Relaxed point defects in Bi12GeO20 (I23)

Each is one defect in a periodic cell, named by the atoms that it adds and removes. Nearby atoms may have rearranged, and its site needn't be the most stable one. Unless it was free, the lattice is the bulk crystal's, which may come from another functional.

O in place of one Ge atom (Bi24GeO41, charge +1, atomic moments summing to 0.9 μB), loosely relaxed in r2SCAN:
66
Lattice="0 0 -10.1914 0 10.1914 0 10.1914 0 0" pbc="T T T"
O 10.068 0.138 -10.072
O 3.682 2.546 -10.064
Bi 1.91 6.974 -10.129
O 6.543 7.729 -10.106
Bi 8.34 3.362 -9.89
O 9.193 9.499 -9.253
O 0.698 0.953 -9.196
O 2.455 5.174 -8.919
O 7.604 5.131 -8.823
Bi 6.85 0.317 -8.361
Bi 5.338 6.94 -8.43
Bi 3.255 10.024 -8.424
Bi 4.815 3.352 -8.314
O 2.023 8.168 -8.27
O 8.024 2.171 -8.043
O 10.072 6.492 -7.658
O 4.961 8.891 -7.708
O 5.074 1.379 -7.608
O 10.188 3.784 -7.612
O 2.975 3.099 -7.104
O 7.114 7.227 -7.119
Bi 9.862 1.842 -6.853
Bi 1.742 4.967 -6.938
Bi 0.255 8.423 -6.897
Bi 8.318 5.39 -6.849
O 2.482 0.072 -6.492
O 7.63 0.009 -6.426
O 6.112 4.066 -6.122
O 4.03 6.111 -6.133
Bi 3.247 1.783 -5.302
O 1.418 7.597 -5.254
Bi 6.98 8.443 -5.245
O 8.806 2.596 -5.083
Ge 5.076 5.094 -5.092
O 8.926 7.696 -5.064
O 1.292 2.488 -4.957
Bi 3.397 8.26 -4.999
Bi 6.833 1.887 -4.814
O 6.116 6.142 -4.073
O 4.065 4.04 -4.05
O 2.607 10.018 -3.796
O 7.668 0.136 -3.701
Bi 1.909 5.196 -3.378
Bi 0.154 1.756 -3.26
Bi 8.415 4.893 -3.269
O 3.236 6.961 -3.212
Bi 10.143 8.348 -3.207
O 7.098 3.094 -2.978
O 0.111 6.343 -2.651
O 5.265 8.79 -2.578
O 5.036 1.273 -2.493
O 10.103 3.689 -2.487
O 2.003 1.915 -2.018
O 8.265 8.178 -2.02
Bi 5.048 6.8 -1.947
Bi 3.258 0.056 -1.83
Bi 5.225 3.232 -1.77
Bi 6.931 9.948 -1.767
O 2.529 4.975 -1.378
O 1.414 8.56 -1.365
O 7.708 5.265 -1.313
O 9.243 1.016 -0.701
Bi 1.736 3.247 -0.266
Bi 8.472 6.961 -0.184
O 3.883 7.563 -0.129
O 6.4 2.592 -0.003

O in place of one Ge atom (Bi24GeO41, charge +3, atomic moments summing to 0.9 μB), loosely relaxed in r2SCAN:
66
Lattice="0 0 -10.1914 0 10.1914 0 10.1914 0 0" pbc="T T T"
O 3.592 2.44 -10.099
O 6.615 7.753 -10.085
Bi 8.088 3.408 -9.961
Bi 2.108 6.797 -9.983
O 10.153 10.188 -9.919
O 9.257 9.442 -9.184
O 0.869 0.657 -9.134
O 2.486 5.094 -8.825
O 7.683 5.106 -8.805
Bi 6.821 0.292 -8.419
Bi 4.668 3.287 -8.402
Bi 5.518 6.897 -8.397
Bi 3.361 9.891 -8.427
O 8.017 2.193 -8.192
O 2.171 7.988 -8.198
O 5.061 1.334 -7.671
O 5.117 8.856 -7.674
O 10.182 3.762 -7.618
O 10.186 6.435 -7.617
O 2.889 2.984 -7.146
O 7.283 7.205 -7.124
Bi 9.816 1.813 -6.855
Bi 0.371 8.382 -6.856
Bi 1.749 4.885 -6.833
Bi 8.425 5.315 -6.814
O 7.637 0.088 -6.499
O 2.544 10.106 -6.509
O 6.212 4.128 -6.087
O 3.996 6.069 -6.099
Bi 3.17 1.66 -5.324
Bi 7.022 8.535 -5.305
O 8.734 2.629 -5.156
O 1.463 7.558 -5.164
Ge 5.1 5.1 -5.083
O 1.187 2.293 -5.04
O 9.006 7.9 -5.035
Bi 6.743 1.983 -4.914
Bi 3.451 8.208 -4.923
O 4.143 3.972 -4.058
O 6.056 6.231 -4.061
O 7.625 0.187 -3.789
O 2.581 10.007 -3.798
Bi 8.358 4.931 -3.318
Bi 1.844 5.271 -3.336
Bi 0.032 1.836 -3.234
Bi 10.16 8.363 -3.224
O 6.985 3.128 -3.029
O 3.227 7.06 -3.036
O 0.005 3.861 -2.897
O 0.009 6.338 -2.883
O 4.929 1.303 -2.54
O 5.279 8.89 -2.534
O 1.936 1.983 -2.043
O 8.261 8.209 -2.037
Bi 3.249 0.167 -1.855
Bi 5.078 3.304 -1.939
Bi 5.132 6.887 -1.944
Bi 6.952 10.031 -1.847
O 2.226 5.069 -1.224
O 7.966 5.126 -1.211
O 9.376 2.281 -0.808
O 0.863 7.967 -0.839
Bi 1.586 3.125 -0.196
Bi 8.616 7.083 -0.183
O 6.246 2.623 -0.107
O 3.961 7.557 -0.101

O in place of one Ge atom (Bi24GeO41, charge -1, atomic moments summing to 0.9 μB), loosely relaxed in r2SCAN:
66
Lattice="0 0 -10.1914 0 10.1914 0 10.1914 0 0" pbc="T T T"
O 6.416 7.647 -10.186
Bi 1.747 6.981 -10.144
O 3.737 2.586 -10.003
Bi 8.351 3.3 -9.964
O 9.098 9.344 -9.378
O 7.667 5.02 -8.851
O 1.315 1.477 -8.767
O 2.611 5.174 -8.8
Bi 3.067 0.044 -8.439
Bi 6.752 0.313 -8.375
Bi 5.197 7.019 -8.437
Bi 4.848 3.46 -8.267
O 1.913 8.343 -8.329
O 8.207 2.053 -8.151
O 10.066 6.524 -7.699
O 4.978 8.954 -7.707
O 0.077 3.846 -7.551
O 5.148 1.492 -7.548
O 7.096 7.161 -7.215
Bi 10.107 1.824 -7.023
O 3.128 3.201 -6.919
Bi 1.859 5.031 -6.875
Bi 8.368 5.369 -6.878
Bi 0.178 8.441 -6.903
O 7.582 10.145 -6.466
O 2.533 0.15 -6.415
O 6.138 4.085 -6.129
O 4.076 6.138 -6.139
O 1.403 7.66 -5.323
Bi 6.93 8.356 -5.333
Bi 3.362 1.82 -5.191
Ge 5.091 5.094 -5.093
O 8.875 7.627 -5.142
O 8.882 2.563 -5.043
Bi 3.361 8.362 -4.99
Bi 6.932 1.842 -4.875
O 1.407 2.527 -4.854
O 4.077 4.044 -4.055
O 6.131 6.11 -4.058
O 2.531 10.043 -3.777
O 7.568 0.049 -3.733
Bi 0.155 1.754 -3.299
Bi 8.364 4.83 -3.316
Bi 1.846 5.155 -3.305
O 3.135 6.969 -3.277
Bi 10.095 8.364 -3.18
O 7.083 3.031 -2.982
O 0.054 6.34 -2.654
O 5.131 8.691 -2.654
O 4.96 1.237 -2.493
O 10.054 3.666 -2.492
O 8.203 8.152 -2.033
Bi 4.855 6.723 -1.928
O 1.875 1.827 -1.837
Bi 5.194 3.17 -1.765
Bi 6.727 9.882 -1.831
Bi 3.047 10.13 -1.745
O 1.347 8.665 -1.459
O 2.588 5.027 -1.375
O 7.664 5.179 -1.342
O 8.967 0.831 -0.739
Bi 8.356 6.9 -0.228
O 3.746 7.591 -0.175
O 6.41 2.553 -0.009
Bi 1.733 3.175 -0.035
O 9.788 10.174 -0.039

O in place of one Ge atom (Bi24GeO41, charge -3, atomic moments summing to 0.9 μB), loosely relaxed in r2SCAN:
66
Lattice="0 0 -10.1914 0 10.1914 0 10.1914 0 0" pbc="T T T"
Bi 8.435 3.078 -10.176
Bi 1.794 7.002 -10.126
O 6.489 7.581 -10.143
O 3.751 2.565 -10.035
O 9.124 9.77 -9.811
O 7.716 5.049 -8.924
O 1.325 1.397 -8.772
O 2.617 5.159 -8.799
O 8.84 8.879 -8.815
Bi 3.069 0.013 -8.439
Bi 6.808 0.201 -8.384
Bi 5.274 6.964 -8.378
O 8.254 1.976 -8.257
Bi 4.919 3.404 -8.338
O 1.932 8.32 -8.297
O 5.029 8.91 -7.689
O 5.208 1.458 -7.594
O 0.128 3.795 -7.592
O 10.142 6.471 -7.574
O 7.119 7.11 -7.104
Bi 10.116 1.791 -7.012
O 3.193 3.166 -6.995
Bi 8.378 5.275 -6.959
Bi 1.883 4.957 -6.867
Bi 0.224 8.404 -6.806
O 2.563 0.113 -6.409
O 7.593 10.151 -6.446
O 6.141 4.097 -6.168
O 4.103 6.161 -6.131
Bi 3.311 1.836 -5.203
O 1.475 7.63 -5.225
Bi 6.983 8.382 -5.25
O 8.823 2.597 -5.116
Ge 5.124 5.112 -5.105
O 1.385 2.574 -4.985
O 8.935 7.692 -5.039
Bi 6.88 1.864 -4.946
Bi 3.431 8.345 -4.921
O 4.091 4.073 -4.08
O 6.176 6.135 -4.091
O 7.603 0.103 -3.787
O 2.608 10.05 -3.754
Bi 8.375 4.909 -3.413
Bi 1.848 5.177 -3.299
Bi 0.047 1.745 -3.2
O 6.97 3.229 -3.183
O 3.199 6.972 -3.216
Bi 0.025 8.433 -3.076
O 4.991 1.364 -2.557
O 10.09 3.753 -2.598
O 0.122 6.401 -2.583
O 5.156 8.813 -2.582
O 8.316 8.262 -1.96
Bi 4.975 6.869 -1.877
Bi 3.21 0.018 -1.753
O 1.865 1.848 -1.846
Bi 5.197 3.294 -1.837
Bi 7.065 10.12 -1.757
O 8.729 1.443 -1.523
O 2.561 4.975 -1.362
O 7.665 5.198 -1.448
O 1.467 8.726 -1.387
Bi 8.414 6.793 -0.203
O 6.407 2.582 -0.099
O 3.806 7.571 -0.109
Bi 1.75 3.156 -0.035

O in place of one Ge atom (Bi24GeO41, charge -5, atomic moments summing to 0.9 μB), loosely relaxed in r2SCAN:
66
Lattice="0 0 -10.1914 0 10.1914 0 10.1914 0 0" pbc="T T T"
Bi 1.847 6.957 -10.17
O 3.727 2.575 -10.111
O 6.475 7.749 -9.988
O 1.439 1.338 -8.788
O 2.598 5.128 -8.808
O 7.61 4.893 -8.716
O 8.425 1.804 -8.411
Bi 4.963 3.274 -8.402
Bi 3.283 10.077 -8.392
Bi 7.201 10.135 -8.446
Bi 5.317 6.842 -8.277
O 1.943 8.259 -8.339
O 8.675 8.487 -8.257
O 5.261 1.335 -7.724
O 0.187 3.718 -7.632
O 5.018 8.77 -7.573
O 0.035 6.354 -7.458
Bi 0.026 1.703 -7.108
O 3.23 3.107 -7.016
Bi 1.905 4.891 -6.859
Bi 0.185 8.366 -6.884
Bi 8.391 5.201 -6.819
O 6.947 6.888 -6.79
O 2.679 0.066 -6.398
O 7.654 10.143 -6.372
O 4.073 6.125 -6.15
O 6.139 4.069 -6.141
O 8.84 2.661 -5.259
Bi 3.376 1.824 -5.19
Ge 5.122 5.116 -5.109
O 8.978 7.668 -5.052
Bi 7.034 8.413 -5.113
Bi 6.923 1.895 -5.03
O 1.443 2.575 -4.98
O 1.447 7.66 -4.953
Bi 3.435 8.352 -4.767
O 4.047 4.081 -4.119
O 6.102 6.155 -4.048
O 7.805 0.24 -3.812
O 2.55 10.094 -3.73
Bi 0.006 1.835 -3.275
O 6.878 3.324 -3.296
Bi 8.326 5.059 -3.255
Bi 1.854 5.236 -3.323
Bi 0.022 8.445 -3.187
O 3.315 6.9 -3.113
O 4.713 1.547 -2.671
O 10.114 3.849 -2.72
O 0.134 6.459 -2.554
O 5.006 8.935 -2.634
O 7.949 8.102 -2.323
Bi 5.14 3.416 -1.913
Bi 7.16 0.101 -1.78
O 1.732 1.827 -1.817
Bi 5.159 7.019 -1.832
Bi 3.166 0.104 -1.721
O 8.658 1.793 -1.643
O 2.517 4.885 -1.38
O 1.498 8.7 -1.427
O 7.708 5.141 -1.28
O 8.622 9.662 -0.317
O 6.391 2.622 -0.169
O 3.855 7.509 -0.09
Bi 8.539 7.533 -0.145
Bi 1.702 3.122 -0.008
Bi 8.359 3.333 0

Bi in place of one O atom (Bi25Ge2O39, charge +1), loosely relaxed in r2SCAN:
66
Lattice="0 0 -10.1914 0 10.1914 0 10.1914 0 0" pbc="T T T"
O 3.785 2.496 -10.099
O 6.408 7.637 -10.125
Bi 1.822 6.994 -10.012
O 0.995 1.045 -9.28
O 9.084 9.163 -9.149
Bi 0.002 4.497 -8.599
O 7.964 4.903 -8.552
O 2.93 5.769 -8.521
Bi 3.178 10.102 -8.477
O 8.133 1.796 -8.412
Bi 5.063 3.246 -8.431
Bi 5.094 6.875 -8.369
Bi 6.843 0.027 -8.334
O 1.757 8.426 -8.35
O 5.192 1.337 -7.596
O 9.756 6.668 -7.568
O 4.704 8.783 -7.599
Bi 9.924 1.829 -7.135
O 3.217 3.223 -7.122
O 6.906 7.241 -6.979
Bi 0.096 8.561 -6.908
Bi 2.199 5.102 -6.625
O 2.461 0.213 -6.527
Bi 8.116 5.58 -6.516
O 7.566 10.105 -6.373
O 6.192 4.083 -6.092
O 4.208 6.164 -6.073
Bi 3.324 1.861 -5.357
O 1.387 7.587 -5.37
O 8.863 2.549 -5.233
O 1.399 2.677 -5.078
Bi 6.824 8.46 -5.088
Ge 5.179 5.086 -5.021
Bi 3.298 8.38 -5.04
Bi 6.912 1.842 -4.869
O 8.762 7.657 -4.912
O 4.086 4.068 -4.065
O 6.234 6.101 -4.008
O 2.521 10.045 -3.842
O 7.682 0.104 -3.695
Bi 0.207 1.784 -3.507
Bi 1.9 5.296 -3.282
Bi 8.403 4.915 -3.168
O 3.13 7.11 -3.154
Bi 10.019 8.379 -3.199
O 7.159 3.044 -2.983
O 5.008 1.268 -2.652
O 5.244 8.791 -2.589
O 10.105 3.614 -2.469
O 0.137 6.413 -2.518
O 2.131 1.942 -2.23
O 8.234 8.166 -1.954
Bi 3.331 0.037 -1.926
Bi 5.203 3.2 -1.852
Bi 4.944 6.858 -1.812
Bi 6.945 9.956 -1.746
O 2.655 4.96 -1.332
O 7.629 5.175 -1.24
O 9.156 0.911 -1.123
O 0.99 9.065 -1.049
Bi 1.855 3.073 -0.473
Bi 8.341 2.894 -0.215
O 3.757 7.757 -0.159
O 6.295 2.318 -0.139
Bi 8.367 6.923 -0.07
Ge 10.165 10.102 -0.014

Bi in place of one O atom (Bi25Ge2O39, charge +3), loosely relaxed in r2SCAN:
66
Lattice="0 0 -10.1914 0 10.1914 0 10.1914 0 0" pbc="T T T"
Ge 0.014 0.014 -10.189
O 3.754 2.581 -10.105
Bi 1.885 6.989 -10.104
O 6.512 7.793 -10.125
O 1.055 1.106 -9.19
O 9.205 9.176 -9.146
O 7.537 5.041 -8.901
O 2.691 5.253 -8.893
Bi 7.01 0.249 -8.457
Bi 5.327 6.951 -8.5
O 8.274 2.128 -8.382
Bi 4.92 3.303 -8.401
Bi 3.366 10.011 -8.36
O 2.095 8.101 -8.19
O 5.229 1.349 -7.697
O 10.134 6.173 -7.733
O 5.09 8.87 -7.667
Bi 0.133 2.362 -7.638
O 3.029 3.091 -7.136
O 7.112 7.082 -7.076
Bi 0.222 8.125 -7.07
Bi 2.137 5.105 -6.876
Bi 8.192 5.245 -6.919
O 7.692 10.117 -6.478
O 2.555 0.07 -6.434
O 4.044 6.076 -6.235
O 6.186 4.12 -6.095
Bi 9.629 0.586 -5.576
O 1.388 7.551 -5.253
Bi 3.149 1.842 -5.234
O 8.67 2.48 -5.232
Bi 6.854 8.328 -5.243
Ge 5.096 5.136 -5.111
O 1.162 2.406 -4.967
O 8.816 7.657 -4.925
Bi 3.286 8.422 -4.934
Bi 6.651 1.99 -4.805
O 4.042 4.126 -4.105
O 6.089 6.258 -4.146
O 7.602 0.21 -3.794
O 2.513 10.089 -3.739
Bi 8.382 5.023 -3.314
Bi 1.848 5.349 -3.33
Bi 10.073 8.404 -3.249
O 7.041 3.231 -3.07
O 3.089 7.149 -3.091
Bi 0.162 1.896 -2.931
O 4.965 1.424 -2.63
O 5.229 8.904 -2.625
O 0.113 6.464 -2.504
O 10.058 3.876 -2.387
O 2.064 2.083 -1.967
O 8.25 8.303 -2.001
Bi 5.144 3.37 -1.858
Bi 4.971 6.951 -1.901
Bi 3.31 0.183 -1.81
Bi 6.928 10.078 -1.833
O 2.648 5.051 -1.397
O 7.571 5.373 -1.417
O 9.186 1.092 -0.994
O 1.098 9.229 -1.009
O 6.36 2.607 -0.157
Bi 1.865 3.428 -0.2
Bi 8.447 7.028 -0.212
O 3.827 7.741 -0.146
Bi 8.266 3.428 -0.038

Bi in place of one O atom (Bi25Ge2O39, charge +5), loosely relaxed in r2SCAN:
66
Lattice="0 0 -10.1914 0 10.1914 0 10.1914 0 0" pbc="T T T"
Bi 8.432 6.801 -10.156
Bi 1.84 6.918 -10.163
Bi 8.293 3.188 -9.98
O 6.509 7.603 -9.96
O 3.353 2.445 -9.93
O 2.343 5.096 -9.066
O 9.387 9.344 -8.913
O 7.527 5.041 -8.816
Bi 3.521 9.475 -8.599
Bi 5.002 3.118 -8.489
Bi 6.911 0.035 -8.352
Bi 1.827 1.829 -8.365
Bi 5.43 6.634 -8.299
O 7.884 2.097 -8.114
O 2.076 7.885 -8.1
O 5.09 1.133 -7.844
O 0.263 3.355 -7.751
O 10 6.337 -7.693
O 5.103 8.623 -7.545
O 3.051 3.055 -7.141
Bi 1.701 5.006 -7.081
O 7.125 7.035 -6.952
Bi 0.209 8.295 -7.008
O 2.44 0.265 -6.84
Bi 8.214 5.18 -6.814
Bi 9.475 1.592 -6.67
O 7.61 10.158 -6.368
O 6.102 4.17 -6.261
O 3.93 6.103 -6.023
Bi 3.114 1.703 -5.193
O 1.376 7.53 -5.156
O 1.127 2.345 -5.1
O 8.622 2.644 -5.086
Ge 5.085 5.086 -5.108
Bi 6.88 8.38 -5.137
Bi 3.381 8.217 -5.02
Bi 6.629 1.897 -4.762
O 8.796 7.629 -4.775
O 4.17 3.933 -4.089
O 6.125 6.124 -4.072
O 2.502 10.004 -3.859
O 7.602 0.236 -3.684
Bi 1.897 5.433 -3.563
Bi 0.037 8.431 -3.401
Bi 0.032 1.842 -3.278
Bi 8.376 5.057 -3.309
O 3.244 7.127 -3.164
O 7.032 3.243 -3.066
O 5.041 1.377 -2.663
O 10.155 3.827 -2.58
O 0.236 6.512 -2.594
O 5.43 8.792 -2.574
O 2.095 2.08 -2.309
Bi 5.176 3.38 -1.975
Bi 3.185 0.215 -1.901
Bi 6.798 0.035 -1.764
Bi 5.06 6.882 -1.817
O 2.646 5.108 -1.573
O 8.753 8.748 -1.45
O 7.622 5.43 -1.4
O 9.355 1.283 -0.787
O 1.289 9.411 -0.814
Bi 1.59 3.527 -0.72
Ge 9.813 9.813 -0.377
O 6.334 2.503 -0.188
O 3.827 7.613 -0.037

Bi in place of one O atom (Bi25Ge2O39, charge -1), loosely relaxed in r2SCAN:
66
Lattice="0 0 -10.1914 0 10.1914 0 10.1914 0 0" pbc="T T T"
Bi 1.803 6.951 -10.054
O 6.458 7.631 -10.024
Bi 8.348 3.304 -9.938
O 8.999 9.057 -9.287
O 2.443 5.128 -8.914
Bi 1.398 1.399 -8.792
O 7.613 4.968 -8.732
Bi 3.585 9.715 -8.457
Bi 6.948 0.137 -8.388
Bi 4.889 3.261 -8.401
Bi 5.449 6.746 -8.251
O 2.06 8.051 -8.176
O 8.052 2.012 -8.131
O 5.126 1.279 -7.745
O 10.101 6.407 -7.608
O 10.111 3.737 -7.399
O 5.167 8.633 -7.31
O 3.089 3.09 -7.102
O 7.233 7.089 -7.091
Bi 1.787 4.888 -6.933
Bi 0.251 8.347 -6.884
Bi 8.414 5.199 -6.77
Bi 9.714 1.729 -6.605
O 2.792 10.114 -6.453
O 7.64 10.101 -6.429
O 4.046 6.096 -6.16
O 6.095 4.029 -6.147
Bi 3.26 1.79 -5.302
Bi 6.938 8.351 -5.279
O 1.458 7.614 -5.22
O 1.277 2.448 -5.064
Ge 5.072 5.071 -5.121
O 8.633 2.878 -5.024
O 8.921 7.637 -5.021
Bi 3.422 8.415 -4.992
Bi 6.744 1.939 -4.74
O 4.031 4.046 -4.096
O 6.104 6.1 -4.09
O 2.584 10.103 -3.784
O 7.633 0.168 -3.732
Bi 1.942 5.452 -3.445
Bi 0.138 1.803 -3.242
Bi 8.354 4.911 -3.25
Bi 10.047 8.422 -3.223
O 3.101 7.236 -3.101
O 7.091 3.1 -2.957
O 4.971 1.46 -2.58
O 0.17 6.459 -2.557
O 5.172 8.919 -2.558
O 10.101 3.76 -2.545
O 2.016 2.06 -2.142
O 8.175 8.173 -2.016
Bi 3.308 0.254 -1.845
Bi 5.201 3.422 -1.777
Bi 4.911 6.939 -1.838
Bi 6.967 10.044 -1.768
O 2.883 5.168 -1.56
O 7.636 5.171 -1.271
O 9.057 0.903 -1.191
O 0.905 9.001 -1.132
Bi 1.734 3.587 -0.479
O 6.407 2.583 -0.088
O 3.739 2.793 -0.079
Bi 8.422 6.966 -0.143
O 3.763 7.642 -0.088
Ge 10.1 10.101 -0.089

Bi in place of one O atom (Bi25Ge2O39, charge -3), loosely relaxed in r2SCAN:
66
Lattice="0 0 -10.1914 0 10.1914 0 10.1914 0 0" pbc="T T T"
Ge 0.016 0.02 -10.175
Bi 1.724 7.082 -10.083
O 6.415 7.627 -10.074
Bi 8.597 3.221 -10.049
O 1.031 1.046 -9.151
O 9.223 9.122 -9.164
O 7.647 4.966 -8.897
O 2.505 5.561 -8.782
Bi 5.438 3.358 -8.562
Bi 7.072 0.11 -8.47
Bi 5.141 6.935 -8.393
O 8.359 1.906 -8.284
O 1.896 8.379 -8.3
Bi 3.297 0.013 -8.214
O 9.849 6.688 -7.808
O 5.543 1.403 -7.687
O 10.095 3.976 -7.709
O 4.948 8.863 -7.558
Bi 2.931 2.947 -7.258
O 6.937 7.083 -7.109
Bi 0.136 8.601 -6.976
Bi 0.01 1.985 -6.907
Bi 8.34 5.347 -6.915
Bi 1.626 5.446 -6.832
O 7.733 9.975 -6.487
O 6.132 4.141 -6.246
O 2.491 10.102 -6.223
O 3.946 6.135 -6.051
Bi 6.824 8.335 -5.298
O 8.874 2.639 -5.233
O 1.294 7.656 -5.224
Ge 5.05 5.052 -5.144
Bi 6.949 1.805 -5.042
O 8.778 7.564 -5.025
Bi 3.367 1.623 -4.77
Bi 3.275 8.344 -4.846
O 1.42 2.494 -4.633
O 4.141 3.952 -4.057
O 6.087 6.085 -4.112
O 7.636 0.121 -3.776
O 2.39 9.867 -3.511
Bi 8.35 4.892 -3.366
Bi 1.81 5.142 -3.256
Bi 9.992 8.358 -3.342
O 7.089 3.083 -3.247
Bi 0.115 1.716 -3.114
O 3.081 6.945 -3.106
O 0.124 6.413 -2.564
O 5.169 8.778 -2.626
O 4.965 1.298 -2.546
O 9.988 3.705 -2.459
O 8.159 8.158 -2.033
Bi 5.345 3.278 -1.851
Bi 4.897 6.823 -1.855
O 1.903 1.898 -1.819
Bi 6.856 9.989 -1.832
Bi 3.228 0.143 -1.595
O 7.572 5.166 -1.413
O 2.659 4.946 -1.334
O 1.027 9.228 -1.073
O 9.115 1.027 -0.967
O 6.682 2.395 -0.327
Bi 8.36 6.852 -0.2
O 3.712 7.729 -0.208
O 3.974 2.474 -0.093
Bi 1.992 3.293 0.001

Bi in place of one O atom (Bi25Ge2O39, charge +2, atomic moments summing to 0.7 μB), loosely relaxed in r2SCAN:
66
Lattice="0 0 -10.1914 0 10.1914 0 10.1914 0 0" pbc="T T T"
Ge 0.002 0.022 -10.179
O 3.75 2.587 -10.111
Bi 1.884 6.986 -10.098
O 6.511 7.792 -10.122
O 1.046 1.117 -9.189
O 9.212 9.15 -9.148
O 7.459 5.038 -8.911
O 2.7 5.259 -8.893
Bi 5.339 6.944 -8.494
Bi 7.016 0.261 -8.433
Bi 4.921 3.317 -8.408
O 8.264 2.137 -8.35
Bi 3.356 10.015 -8.345
O 2.082 8.112 -8.189
O 10.121 6.08 -7.765
O 5.225 1.357 -7.701
Bi 0.146 2.44 -7.656
O 5.081 8.87 -7.657
O 3.037 3.105 -7.122
O 7.121 7.08 -7.078
Bi 0.174 8.086 -7.093
Bi 2.132 5.121 -6.876
Bi 8.193 5.204 -6.944
O 2.556 0.097 -6.418
O 7.696 10.126 -6.444
O 4.045 6.085 -6.224
O 6.149 4.094 -6.114
Bi 9.746 0.568 -5.652
O 1.384 7.565 -5.262
Bi 3.19 1.878 -5.213
O 8.708 2.487 -5.231
Bi 6.865 8.332 -5.244
Ge 5.094 5.124 -5.113
O 1.232 2.493 -4.909
O 8.817 7.639 -4.926
Bi 3.278 8.435 -4.937
Bi 6.713 1.954 -4.819
O 4.039 4.125 -4.095
O 6.094 6.235 -4.145
O 7.619 0.193 -3.762
O 2.508 10.09 -3.73
Bi 8.38 5.016 -3.327
Bi 1.829 5.354 -3.34
Bi 10.061 8.424 -3.257
O 7.055 3.213 -3.069
O 3.09 7.149 -3.104
Bi 0.146 1.894 -2.975
O 4.961 1.418 -2.62
O 5.223 8.895 -2.618
O 0.112 6.482 -2.509
O 10.067 3.893 -2.403
O 2.065 2.069 -1.979
O 8.248 8.307 -1.991
Bi 5.161 3.361 -1.851
Bi 4.959 6.941 -1.903
Bi 3.3 0.185 -1.799
Bi 6.92 10.076 -1.81
O 2.639 5.063 -1.408
O 7.562 5.378 -1.432
O 9.141 1.084 -0.961
O 1.088 9.243 -1.006
Bi 1.857 3.42 -0.231
Bi 8.44 7.014 -0.222
O 3.82 7.739 -0.152
O 6.354 2.586 -0.142
Bi 8.266 3.422 -0.024

Bi in place of one O atom (Bi25Ge2O39, charge +4, atomic moments summing to 0.8 μB), loosely relaxed in r2SCAN:
66
Lattice="0 0 -10.1914 0 10.1914 0 10.1914 0 0" pbc="T T T"
Ge 0.003 0.045 -10.169
O 3.776 2.556 -10.105
Bi 1.895 6.952 -10.107
O 6.49 7.769 -10.149
O 9.159 9.189 -9.167
O 1.031 1.073 -9.102
O 7.584 4.996 -8.917
O 2.695 5.246 -8.876
Bi 6.982 0.294 -8.516
Bi 5.275 6.964 -8.527
O 8.343 2.082 -8.358
Bi 4.941 3.326 -8.42
Bi 3.341 10.044 -8.377
O 2.129 8.103 -8.2
O 5.239 1.386 -7.691
O 10.139 6.198 -7.728
O 5.085 8.88 -7.689
Bi 0.08 2.22 -7.361
O 3.067 3.126 -7.137
O 7.097 7.02 -7.081
Bi 0.25 8.181 -7.131
Bi 8.229 5.21 -6.956
Bi 2.141 5.116 -6.861
O 2.514 0.127 -6.456
O 7.503 10.059 -6.512
O 4.038 6.111 -6.2
O 6.169 4.128 -6.128
O 8.656 2.348 -5.424
Bi 9.196 0.197 -5.301
Bi 3.204 1.861 -5.258
O 1.323 7.596 -5.253
Bi 6.667 8.234 -5.319
Ge 5.099 5.147 -5.116
O 1.261 2.596 -4.978
Bi 6.588 2.11 -4.905
O 8.748 8.036 -4.921
Bi 3.223 8.451 -4.941
O 6.141 6.239 -4.168
O 4.091 4.125 -4.081
O 7.56 0.292 -3.841
O 2.492 10.135 -3.726
Bi 8.4 5.047 -3.306
Bi 1.887 5.305 -3.304
O 7.061 3.278 -3.154
Bi 0.278 1.907 -3.055
O 3.067 7.174 -3.084
Bi 0.011 8.39 -3.06
O 5.01 1.436 -2.639
O 5.257 8.919 -2.622
O 10.073 3.85 -2.461
O 0.15 6.427 -2.446
O 2.099 2.109 -1.972
O 8.306 8.306 -1.972
Bi 4.973 6.964 -1.899
Bi 3.365 0.212 -1.818
Bi 5.209 3.375 -1.843
Bi 6.978 10.075 -1.839
O 2.654 5.023 -1.363
O 7.603 5.333 -1.406
O 9.23 1.102 -1.05
O 1.073 9.217 -0.993
O 6.435 2.548 -0.174
Bi 1.878 3.385 -0.159
Bi 8.432 7 -0.173
O 3.828 7.726 -0.159
Bi 8.354 3.352 -0.026
